Relaxed structures from a DFT study of these cases:
- N on O's site near the interface of amorphous HfO2 on amorphous InGaZn4O7
- N on O's site with added H near the interface of amorphous HfO2 on amorphous InGaZn4O7

They can include metastable forms and reference structures, such as a clean host or a free molecule. Learned potentials proposed many of the starting structures, and made any amorphous part.

A periodic cell (Ga11HHf40In11NO156Zn44), relaxed in r2SCAN:
264
Lattice="11 0 0 0 11 0 0 0 26.5684" pbc="T T T"
O 4.386 8.61 0.135
O 10.944 7.114 0.552
O 2.948 6.47 0.654
In 1.458 2.515 0.841
O 6.769 8.961 0.907
O 9.709 9.493 0.872
Zn 0.142 10.785 1.049
Zn 7.338 7.101 1.112
O 6.171 5.541 1.318
Zn 5.905 1.786 1.421
Zn 2.852 8.361 1.442
O 1.86 9.965 1.44
O 1.281 4.477 1.467
O 5.168 10.973 1.518
In 7.98 10.502 1.59
O 10.854 1.569 2.028
Zn 4.422 6.018 1.964
Zn 3.32 0.056 2.131
Zn 10.154 7.929 2.177
O 7.8 1.435 2.315
O 2.625 1.857 2.461
Zn 5.532 9.129 2.498
O 5.408 3.225 2.588
O 8.9 4.122 2.684
Zn 6.926 4.359 2.695
Ga 9.297 2.356 2.779
O 8.415 7.263 2.777
O 4.225 7.8 2.872
Zn 1.462 5.179 3.207
O 3.448 5.417 3.601
O 0.111 6.516 3.64
O 7.027 9.954 3.575
Zn 0.992 1.834 3.71
In 3.728 3.216 3.721
O 10.259 9.183 3.907
O 3.978 10.582 3.99
In 9.032 5.731 4.111
Zn 5.77 0.245 4.355
O 1.712 3.531 4.421
O 9.956 1.875 4.522
Zn 8.205 8.745 4.519
O 7.09 4.875 4.625
Ga 3.611 7.041 4.601
O 2.187 8.357 4.571
Zn 10.142 10.939 4.736
Ga 0.4 7.961 4.757
O 5.013 2.062 5.029
O 1.28 0.307 5.078
Ga 2.737 10.037 5.159
Zn 6.359 3.357 5.466
O 8.264 7.202 5.675
O 5.046 7.369 5.706
O 10.046 4.983 5.845
Zn 1.055 4.706 5.9
Zn 9.553 3.105 6.065
Zn 6.526 6.138 6.091
O 8.822 10.342 6.052
O 2.389 6.108 6.251
O 5.96 10.837 6.371
Ga 1.155 1.358 6.645
O 0.085 7.932 6.566
O 7.772 2.401 6.716
Zn 5.357 8.968 6.736
Zn 4.644 1.312 6.756
Ga 7.636 0.472 6.905
O 0.48 3.043 6.903
O 5.345 4.5 6.874
O 3.302 9.482 6.875
In 9.463 6.575 7.324
O 2.825 1.114 7.395
Zn 10.22 9.56 7.37
Zn 3.708 5.311 7.472
Zn 1.993 7.694 7.528
H 10.032 0.957 7.563
N 10.881 0.407 7.693
O 7.631 5.517 7.966
O 6.352 8.338 8.34
In 6.582 3.65 8.408
O 5.224 2.013 8.49
Ga 2.716 10.462 8.466
O 7.715 0.269 8.728
Zn 0.651 3.891 8.709
O 10.685 5.571 8.728
O 3.471 6.923 8.839
O 9.4 8.386 8.752
O 1.416 9.169 8.777
O 2.62 4.158 8.878
Zn 3.328 2.375 9.22
Ga 0.279 0.932 9.488
Zn 4.65 8.348 9.453
Zn 5.765 0.558 9.621
In 6.753 6.459 9.604
O 4.225 10.248 9.594
O 2.082 0.781 9.838
O 10.722 2.617 9.846
In 7.711 9.345 9.796
O 5.35 4.902 10.02
In 10.946 8.963 10.308
Zn 8.292 1.355 10.437
O 7.379 3.12 10.394
In 3.292 5.524 10.443
Ga 10.296 5.926 10.464
O 10.13 10.908 10.452
O 8.441 6.125 10.877
O 6.066 7.998 10.855
O 4.096 2.108 11.043
O 0.563 7.128 11.041
O 6.92 10.995 11.089
Zn 5.589 3.371 11.363
O 8.943 8.873 11.5
In 3.348 10.99 11.534
Zn 8.424 4.271 11.636
O 10.423 4.574 11.735
Zn 10.77 2.647 11.798
O 1.601 9.8 11.912
O 2.295 4.602 12.071
O 3.72 6.904 12.082
Zn 2.071 7.961 12.169
O 9.081 1.618 12.31
Zn 9.411 10.633 12.274
Zn 2.751 2.674 12.393
Zn 8.31 7.39 12.547
Ga 5.177 7.955 12.577
O 4.732 9.748 12.581
Zn 6.394 10.79 12.946
O 1.028 1.825 12.972
Zn 0.57 5.455 13.08
O 5.147 4.021 13.162
O 6.557 7.03 13.417
O 3.716 0.942 13.459
O 8.179 4.114 13.56
Zn 3.487 5.125 13.609
Zn 1.056 10.868 13.686
O 6.543 1.622 13.788
O 1.396 7.123 13.771
Ga 8.272 2.285 13.882
O 9.557 6.668 13.88
O 10.22 9.974 13.888
Zn 6.481 5.093 13.98
Zn 10.751 8.124 14.339
O 7.179 9.593 14.28
O 2.953 3.213 14.388
O 10.933 4.269 14.633
Zn 4.085 10.267 14.602
Hf 4.806 2.243 14.68
O 4.527 8.213 14.712
O 2.19 9.725 14.874
Hf 1.139 2.694 14.986
O 9.325 1.531 15.191
Hf 9.28 5.26 15.34
O 3.112 5.76 15.43
Hf 2.587 7.719 15.418
Hf 8.753 10.326 15.382
Hf 6.516 7.849 15.531
O 0.99 0.857 15.601
O 7.266 5.897 15.612
O 4.763 0.693 16.019
O 5.104 3.772 16.035
O 8.475 8.346 16.119
O 8.196 3.755 16.224
O 0.654 7.935 16.158
O 7.535 0.466 16.541
O 10.259 9.995 16.631
O 1.839 3.315 16.808
Hf 1.32 10.277 16.867
O 5.378 6.571 17.012
O 5.877 9.106 17.01
Hf 3.389 4.64 17.12
O 9.817 6.022 17.118
Hf 8.732 2.068 17.231
O 2.911 8.778 17.182
Hf 6.603 4.714 17.376
Hf 10.111 8.025 17.475
Hf 5.844 0.074 17.667
O 1.95 0.696 18.087
O 10.25 3.512 18.064
Hf 4.472 7.923 18.193
O 10.158 1.027 18.296
O 7.242 2.865 18.333
O 2.97 6.231 18.314
Hf 0.909 2.302 18.516
O 4.885 4.269 18.499
O 0.35 9.378 18.647
O 7.685 5.81 18.737
O 8.756 8.661 18.921
O 7.495 0.291 19.005
O 4.729 9.879 18.97
O 5.086 1.49 19.207
O 2.311 3.799 19.22
Hf 9.566 5.108 19.184
O 0.267 6.823 19.305
Hf 9.357 10.603 19.571
O 5.631 7.414 19.833
Hf 4.183 3.227 20.088
Hf 1.833 5.667 20.086
Hf 7.204 1.986 20.322
Hf 7.657 7.686 20.299
O 8.646 3.633 20.381
Hf 1.069 8.773 20.385
O 0.628 1.99 20.517
O 2.745 7.563 20.618
O 2.39 10.309 20.575
Hf 4.351 10.968 20.561
O 10.943 4.664 20.738
O 8.98 1.117 20.849
O 8.972 6.395 20.939
O 5.891 3.413 21.109
O 10.871 10.339 21.056
O 3.33 1.667 21.189
O 3.566 4.995 21.194
O 8.342 9.512 21.287
O 6.158 0.513 21.432
Hf 10.011 2.737 21.568
Hf 4.683 7.367 21.672
Hf 1.578 0.716 21.851
O 4.704 9.435 21.89
O 10.948 7.977 22.063
O 6.703 7.976 22.163
O 1.397 5.931 22.314
Hf 10.21 5.89 22.474
O 5.736 5.874 22.647
O 7.845 2.526 22.668
Hf 6.586 10.03 22.718
O 10.83 1.145 22.949
O 1.722 3.235 22.945
Hf 9.881 9.863 22.853
Hf 6.534 4.059 22.976
O 1.622 9.717 23.017
Hf 2.942 4.663 23.141
O 10.294 3.935 23.204
O 8.269 5.478 23.443
O 3.563 7.288 23.365
Hf 1.532 7.702 23.465
O 4.615 3.471 23.629
O 8.275 10.879 23.562
O 2.354 0.984 23.795
O 8.83 8.258 23.783
Hf 7.101 7.068 24.098
O 5.718 0.586 24.233
Hf 0.529 2.462 24.489
O 10.951 6.714 24.479
O 6.047 8.881 24.506
Hf 7.749 1.5 24.656
O 10.766 9.675 24.747
Hf 4.055 1.877 24.856
Zn 9.129 4.137 24.901
O 2.451 5.672 24.854
O 7.172 3.57 24.975
Hf 1.831 10.422 25.021
O 9.536 2.091 25.109
O 5.591 6.106 25.258
O 2.133 8.4 25.29
Hf 3.905 7.156 25.472
O 2.389 2.913 25.579
Hf 9.84 8.093 25.646
O 10.976 4.103 25.739
O 3.658 0.021 25.772
O 8.18 6.992 25.912
O 0.804 0.884 26.052
Hf 5.555 10.177 26.063
O 7.279 0.387 26.321
Zn 5.9 4.394 26.27
O 5.098 2.599 26.382
Hf 1.083 5.644 26.399

A periodic cell (Ga11HHf40In11NO156Zn44, charge +1, net moment 1 μB), relaxed in r2SCAN:
264
Lattice="11 0 0 0 11 0 0 0 26.5684" pbc="T T T"
O 4.368 8.622 0.128
O 2.936 6.473 0.644
O 10.945 7.139 0.578
In 1.513 2.53 0.784
O 6.748 8.951 0.925
O 9.693 9.525 0.884
Zn 0.146 10.797 1.01
Zn 7.323 7.097 1.112
Zn 5.893 1.827 1.444
O 1.289 4.476 1.416
O 6.191 5.509 1.386
Zn 2.831 8.361 1.43
O 1.834 9.959 1.485
O 5.2 10.996 1.523
In 7.947 10.518 1.578
Zn 4.423 6.034 1.94
O 10.893 1.584 2
Zn 3.331 0.048 2.071
O 7.817 1.482 2.237
Zn 10.146 8.005 2.166
O 2.648 1.86 2.41
Zn 5.513 9.142 2.51
Ga 9.332 2.371 2.675
O 8.967 4.155 2.651
Zn 7.004 4.333 2.726
O 5.51 3.177 2.785
O 8.426 7.271 2.782
O 4.22 7.786 2.866
Zn 1.484 5.192 3.132
O 3.453 5.398 3.582
O 7.04 9.973 3.579
Zn 0.994 1.83 3.661
In 3.684 3.205 3.688
O 0.153 6.498 3.696
O 10.254 9.193 3.921
O 3.99 10.516 3.931
In 9.133 5.764 4.075
Zn 5.738 0.224 4.37
O 1.664 3.535 4.378
O 9.86 1.91 4.485
Zn 8.19 8.714 4.491
Ga 3.627 7.022 4.596
O 2.195 8.347 4.566
Zn 10.07 10.977 4.712
O 7.359 4.59 4.796
Ga 0.409 7.99 4.766
O 1.29 0.32 5.011
O 4.814 1.978 5.061
Ga 2.754 10.025 5.124
Zn 6.077 3.325 5.438
Zn 8.865 3.275 5.566
O 8.307 7.138 5.635
O 5.112 7.315 5.661
Zn 1.087 4.801 5.787
O 10.077 4.835 5.863
Zn 6.588 6.076 6.13
O 8.813 10.345 6.057
O 2.426 6.132 6.225
O 5.955 10.783 6.364
Ga 1.192 1.267 6.612
O 0.078 7.904 6.571
O 7.567 2.351 6.712
Zn 5.353 8.912 6.727
Zn 4.661 1.221 6.818
H 10.8 3.23 6.755
Ga 7.622 0.447 6.933
O 5.324 4.519 6.866
O 3.291 9.476 6.86
O 0.727 3.054 6.992
In 9.483 6.532 7.328
O 2.831 1.103 7.408
Zn 10.138 9.537 7.365
Zn 3.709 5.347 7.5
Zn 1.998 7.727 7.518
N 0.025 0.261 7.696
O 7.637 5.495 7.944
O 6.344 8.299 8.329
In 6.571 3.624 8.401
O 5.205 2.001 8.518
Ga 2.71 10.476 8.481
O 7.684 0.239 8.746
O 10.701 5.559 8.735
O 3.455 6.944 8.833
O 9.377 8.358 8.754
O 1.387 9.204 8.763
Zn 0.749 3.953 8.889
O 2.675 4.178 8.916
Zn 3.333 2.372 9.253
Ga 0.256 0.939 9.465
Zn 4.655 8.352 9.469
In 6.766 6.457 9.594
O 4.212 10.246 9.603
Zn 5.748 0.569 9.684
O 10.726 2.626 9.826
In 7.692 9.336 9.82
O 2.068 0.804 9.853
O 5.37 4.904 10.006
In 10.928 8.988 10.323
Zn 8.29 1.339 10.445
O 7.382 3.109 10.383
O 10.098 10.935 10.441
In 3.335 5.55 10.472
Ga 10.291 5.953 10.469
O 8.443 6.122 10.868
O 6.086 8.008 10.853
O 0.57 7.148 11.011
O 4.114 2.099 11.062
O 6.925 10.993 11.118
Zn 5.603 3.37 11.374
O 8.959 8.879 11.502
Zn 8.437 4.261 11.62
In 3.329 10.995 11.556
O 10.442 4.571 11.706
Zn 10.764 2.635 11.801
O 1.574 9.808 11.898
O 3.727 6.958 12.044
O 2.315 4.611 12.076
Zn 2.061 7.973 12.161
O 9.08 1.623 12.319
Zn 9.408 10.641 12.294
Zn 2.756 2.675 12.404
Zn 8.314 7.396 12.546
Ga 5.183 7.977 12.592
O 4.739 9.769 12.578
O 1.031 1.821 12.97
Zn 6.395 10.805 12.978
Zn 0.574 5.443 13.078
O 5.142 4.031 13.161
O 6.569 7.042 13.407
O 3.71 0.946 13.475
O 8.177 4.114 13.538
Zn 3.475 5.096 13.65
Zn 1.046 10.873 13.7
O 6.54 1.637 13.803
O 1.404 7.112 13.753
Ga 8.274 2.288 13.899
O 9.57 6.658 13.853
O 10.221 9.967 13.903
Zn 6.482 5.105 13.96
Zn 10.754 8.111 14.342
O 7.194 9.6 14.296
O 2.947 3.21 14.393
O 10.929 4.253 14.613
Zn 4.086 10.272 14.61
Hf 4.803 2.246 14.698
O 4.542 8.213 14.69
O 2.19 9.723 14.857
Hf 1.134 2.684 14.996
O 9.336 1.527 15.197
Hf 9.271 5.248 15.309
Hf 2.597 7.719 15.395
Hf 8.774 10.308 15.417
O 3.105 5.76 15.451
Hf 6.535 7.854 15.533
O 0.989 0.848 15.614
O 7.26 5.894 15.597
O 4.766 0.691 16.025
O 5.087 3.776 16.048
O 0.666 7.918 16.143
O 8.491 8.33 16.122
O 8.18 3.743 16.197
O 7.551 0.456 16.563
O 10.277 9.97 16.679
O 1.839 3.309 16.811
Hf 1.335 10.255 16.873
O 5.383 6.576 17.009
O 5.891 9.106 17.019
O 9.798 5.995 17.079
O 2.938 8.774 17.149
Hf 8.739 2.077 17.228
Hf 3.375 4.652 17.15
Hf 6.601 4.721 17.364
Hf 10.154 7.975 17.498
Hf 5.845 0.074 17.673
O 1.946 0.678 18.1
O 10.245 3.499 18.055
Hf 4.483 7.929 18.184
O 10.149 1.014 18.308
O 7.248 2.873 18.328
O 2.973 6.251 18.355
Hf 0.904 2.288 18.512
O 4.891 4.29 18.504
O 0.46 9.281 18.649
O 7.69 5.833 18.728
O 8.793 8.651 18.932
O 7.47 0.282 19.03
O 4.714 9.89 18.976
O 5.1 1.504 19.217
O 2.305 3.814 19.21
Hf 9.576 5.108 19.166
O 0.19 6.695 19.22
Hf 9.323 10.608 19.582
O 5.61 7.402 19.84
Hf 4.183 3.249 20.089
Hf 1.798 5.666 20.095
Hf 7.195 2.001 20.32
Hf 7.652 7.66 20.271
O 8.637 3.633 20.386
Hf 1.105 8.851 20.446
O 0.607 2 20.509
O 2.405 10.36 20.636
Hf 4.371 10.992 20.574
O 2.693 7.548 20.696
O 10.92 4.657 20.764
O 8.96 1.126 20.862
O 8.948 6.377 20.949
O 10.846 10.362 21.048
O 5.89 3.434 21.115
O 3.342 1.703 21.174
O 3.526 4.956 21.241
O 8.322 9.509 21.29
O 6.162 0.53 21.461
Hf 9.994 2.749 21.567
Hf 4.682 7.355 21.691
Hf 1.588 0.8 21.875
O 4.738 9.426 21.865
O 10.944 7.944 22.049
O 6.716 7.936 22.155
O 1.374 5.879 22.348
Hf 10.18 5.89 22.478
O 7.837 2.538 22.691
O 5.708 5.877 22.709
Hf 6.633 9.99 22.67
O 1.642 3.104 22.867
Hf 9.919 9.87 22.872
O 10.821 1.122 22.988
Hf 6.5 4.054 22.99
O 1.507 9.704 23.007
O 10.263 3.929 23.226
Hf 2.852 4.55 23.15
O 3.579 7.382 23.389
O 8.251 5.474 23.47
Hf 1.54 7.671 23.452
O 4.579 3.454 23.63
O 8.282 10.877 23.553
O 2.481 0.907 23.762
O 8.841 8.257 23.789
Hf 7.098 7.074 24.116
O 5.695 0.634 24.285
Hf 0.439 2.486 24.503
O 10.953 6.728 24.504
O 6.07 8.906 24.493
Hf 7.735 1.487 24.637
O 2.44 5.694 24.814
O 10.736 9.724 24.799
Hf 4.065 1.862 24.881
Zn 9.071 4.16 24.919
O 7.116 3.551 24.994
Hf 1.824 10.422 24.993
O 9.497 2.11 25.166
O 5.6 6.135 25.322
O 2.104 8.41 25.288
O 2.34 2.963 25.468
Hf 3.898 7.166 25.463
O 10.927 4.145 25.739
Hf 9.838 8.111 25.653
O 3.631 0.04 25.844
O 8.184 7 25.929
O 0.82 0.909 26.033
Hf 5.546 10.183 26.059
O 7.278 0.362 26.301
Zn 5.877 4.407 26.288
Hf 1.061 5.677 26.362
O 4.994 2.661 26.479

A periodic cell (Ga11HHf40In11NO156Zn44, charge +2), relaxed in r2SCAN:
264
Lattice="11 0 0 0 11 0 0 0 26.5684" pbc="T T T"
O 4.387 8.617 0.12
O 10.944 7.134 0.573
O 2.949 6.468 0.651
In 1.454 2.542 0.808
O 6.739 8.945 0.945
O 9.691 9.511 0.889
Zn 0.127 10.797 1.021
Zn 7.325 7.097 1.124
O 1.867 9.978 1.339
O 1.27 4.492 1.441
O 6.196 5.507 1.379
Zn 2.849 8.362 1.432
Zn 5.896 1.821 1.459
O 5.2 10.998 1.499
In 7.952 10.506 1.601
O 10.865 1.574 2.012
Zn 4.426 6.02 1.958
Zn 3.325 0.064 2.052
O 7.798 1.479 2.233
Zn 10.145 7.986 2.179
O 2.627 1.86 2.412
Zn 5.501 9.148 2.533
Ga 9.307 2.37 2.697
O 5.465 3.203 2.735
O 8.949 4.155 2.658
Zn 6.986 4.333 2.746
O 8.413 7.276 2.782
O 4.215 7.784 2.864
Zn 1.468 5.207 3.159
O 3.446 5.401 3.592
O 7.028 9.975 3.583
Zn 0.974 1.843 3.675
In 3.664 3.207 3.695
O 0.13 6.523 3.678
O 10.254 9.208 3.923
O 3.986 10.51 3.905
In 9.113 5.775 4.082
Zn 5.73 0.228 4.377
O 1.649 3.545 4.382
O 9.848 1.916 4.494
O 2.187 8.352 4.549
Zn 8.195 8.756 4.542
Ga 3.613 7.024 4.607
O 7.336 4.601 4.793
Ga 0.401 7.998 4.772
Zn 10.096 10.986 4.752
O 1.297 0.331 4.997
O 4.822 1.985 5.045
Ga 2.749 10.031 5.112
Zn 6.077 3.33 5.468
Zn 8.871 3.288 5.584
O 8.291 7.149 5.641
O 5.098 7.328 5.666
Zn 1.066 4.787 5.815
O 10.06 4.857 5.863
O 8.791 10.322 6.043
Zn 6.574 6.089 6.136
O 2.412 6.131 6.23
O 5.952 10.795 6.365
Ga 1.183 1.257 6.622
O 0.074 7.907 6.575
O 7.563 2.358 6.713
Zn 5.338 8.926 6.732
Zn 4.661 1.233 6.816
H 10.782 3.175 6.829
O 3.274 9.494 6.849
Ga 7.63 0.454 6.928
O 5.319 4.526 6.876
O 0.731 3.065 7
In 9.474 6.545 7.335
O 2.84 1.129 7.406
Zn 10.161 9.556 7.37
Zn 3.698 5.339 7.503
Zn 1.99 7.705 7.53
N 0.033 0.255 7.668
O 7.628 5.505 7.952
O 6.339 8.311 8.333
In 6.567 3.632 8.414
O 5.2 2.012 8.521
Ga 2.666 10.483 8.467
O 7.674 0.244 8.74
O 10.698 5.571 8.744
O 3.472 6.929 8.84
O 9.378 8.367 8.751
O 1.446 9.123 8.829
Zn 0.743 3.96 8.904
O 2.669 4.18 8.923
Zn 3.312 2.361 9.24
Ga 0.217 0.936 9.408
Zn 4.638 8.369 9.454
In 6.749 6.465 9.599
O 4.192 10.258 9.588
Zn 5.744 0.553 9.65
O 2.038 0.8 9.844
O 10.712 2.626 9.823
In 7.694 9.339 9.81
O 5.368 4.903 10.02
In 10.923 8.984 10.319
Zn 8.28 1.339 10.435
O 7.375 3.109 10.393
O 10.091 10.928 10.429
In 3.336 5.544 10.475
Ga 10.275 5.954 10.475
O 8.426 6.125 10.877
O 6.055 8.014 10.855
O 4.084 2.107 11.066
O 0.538 7.149 11.056
O 6.908 10.991 11.104
Zn 5.595 3.361 11.373
O 8.941 8.881 11.506
In 3.311 10.998 11.527
Zn 8.428 4.261 11.625
O 10.431 4.566 11.71
Zn 10.763 2.625 11.785
O 1.572 9.811 11.923
O 2.302 4.607 12.078
O 3.712 6.931 12.087
Zn 2.05 7.97 12.169
O 9.075 1.621 12.309
Zn 9.411 10.643 12.276
Zn 2.748 2.681 12.409
Zn 8.301 7.395 12.547
Ga 5.171 7.976 12.583
O 4.715 9.773 12.589
O 1.022 1.836 12.983
Zn 6.393 10.802 12.956
Zn 0.565 5.45 13.071
O 5.141 4.03 13.163
O 6.55 7.043 13.417
O 3.683 0.948 13.471
O 8.18 4.119 13.552
Zn 3.483 5.127 13.628
Zn 1.046 10.883 13.697
O 6.533 1.635 13.787
O 1.39 7.119 13.772
Ga 8.267 2.291 13.879
O 9.555 6.666 13.865
O 10.214 9.982 13.897
Zn 6.484 5.103 13.966
Zn 10.742 8.126 14.322
O 7.168 9.598 14.289
O 2.954 3.217 14.394
O 10.935 4.272 14.631
Zn 4.08 10.274 14.592
Hf 4.808 2.255 14.693
O 4.521 8.227 14.708
O 2.185 9.737 14.874
Hf 1.135 2.7 14.996
O 9.321 1.534 15.187
Hf 9.278 5.261 15.325
O 3.11 5.768 15.444
Hf 2.583 7.724 15.406
Hf 8.746 10.329 15.386
Hf 6.52 7.851 15.527
O 0.976 0.864 15.618
O 7.263 5.899 15.607
O 4.759 0.685 16.007
O 5.106 3.773 16.046
O 0.643 7.97 16.145
O 8.481 8.343 16.111
O 8.197 3.76 16.222
O 7.528 0.475 16.539
O 10.238 10.011 16.666
O 1.849 3.316 16.817
Hf 1.312 10.267 16.867
O 5.377 6.566 17.012
O 5.88 9.103 17.012
Hf 3.392 4.65 17.134
O 9.819 6.01 17.111
Hf 8.735 2.071 17.216
O 2.906 8.768 17.176
Hf 6.606 4.723 17.372
Hf 10.111 8.009 17.475
Hf 5.84 0.069 17.66
O 1.952 0.681 18.093
O 10.253 3.5 18.071
Hf 4.473 7.926 18.184
O 10.158 1.023 18.305
O 7.245 2.865 18.324
O 2.973 6.234 18.342
Hf 0.92 2.295 18.518
O 4.894 4.274 18.508
O 0.364 9.351 18.648
O 7.695 5.83 18.749
O 8.762 8.644 18.924
O 7.49 0.273 19.002
O 4.721 9.879 18.97
O 5.096 1.49 19.213
O 2.315 3.795 19.232
Hf 9.582 5.106 19.184
O 0.247 6.783 19.296
Hf 9.347 10.585 19.569
O 5.618 7.396 19.831
Hf 4.185 3.226 20.088
Hf 1.831 5.665 20.093
Hf 7.2 1.982 20.29
Hf 7.654 7.64 20.27
O 8.642 3.627 20.379
Hf 1.076 8.785 20.394
O 0.624 1.98 20.517
O 2.398 10.308 20.608
Hf 4.363 10.965 20.568
O 2.726 7.554 20.662
O 8.972 1.119 20.839
O 10.94 4.653 20.753
O 8.965 6.37 20.966
O 5.9 3.4 21.115
O 10.866 10.337 21.055
O 3.339 1.666 21.189
O 3.575 4.99 21.216
O 8.339 9.502 21.288
O 6.173 0.51 21.436
Hf 10.007 2.733 21.563
Hf 4.69 7.347 21.673
Hf 1.586 0.732 21.861
O 4.733 9.415 21.878
O 6.722 7.935 22.148
O 10.959 7.96 22.062
O 1.397 5.905 22.332
Hf 10.219 5.89 22.48
O 7.879 2.528 22.698
O 5.758 5.863 22.681
Hf 6.637 9.989 22.663
O 1.71 3.191 22.913
Hf 9.921 9.847 22.865
O 10.829 1.138 22.965
Hf 6.52 4.035 22.969
O 1.567 9.721 23.039
Hf 2.924 4.631 23.145
O 10.307 3.924 23.211
O 3.586 7.296 23.375
O 8.285 5.446 23.498
Hf 1.555 7.692 23.458
O 4.612 3.463 23.632
O 8.295 10.862 23.552
O 2.393 0.964 23.802
O 8.854 8.232 23.778
Hf 7.111 7.068 24.11
O 5.724 0.629 24.262
Hf 0.527 2.467 24.483
O 10.971 6.721 24.5
O 6.082 8.891 24.487
Hf 7.746 1.454 24.647
O 2.458 5.671 24.844
O 10.752 9.699 24.791
Hf 4.065 1.871 24.864
Zn 9.112 4.108 24.878
O 7.149 3.535 24.993
Hf 1.833 10.418 25.045
O 9.523 2.127 25.136
O 5.613 6.113 25.302
O 2.137 8.394 25.286
O 2.396 2.931 25.547
Hf 3.908 7.148 25.473
O 10.98 4.109 25.731
Hf 9.845 8.101 25.657
O 3.667 0.037 25.796
O 8.17 7.02 25.934
O 0.798 0.91 26.039
Hf 5.565 10.173 26.047
O 7.317 0.32 26.291
Zn 5.92 4.41 26.286
O 5.094 2.64 26.436
Hf 1.073 5.669 26.376
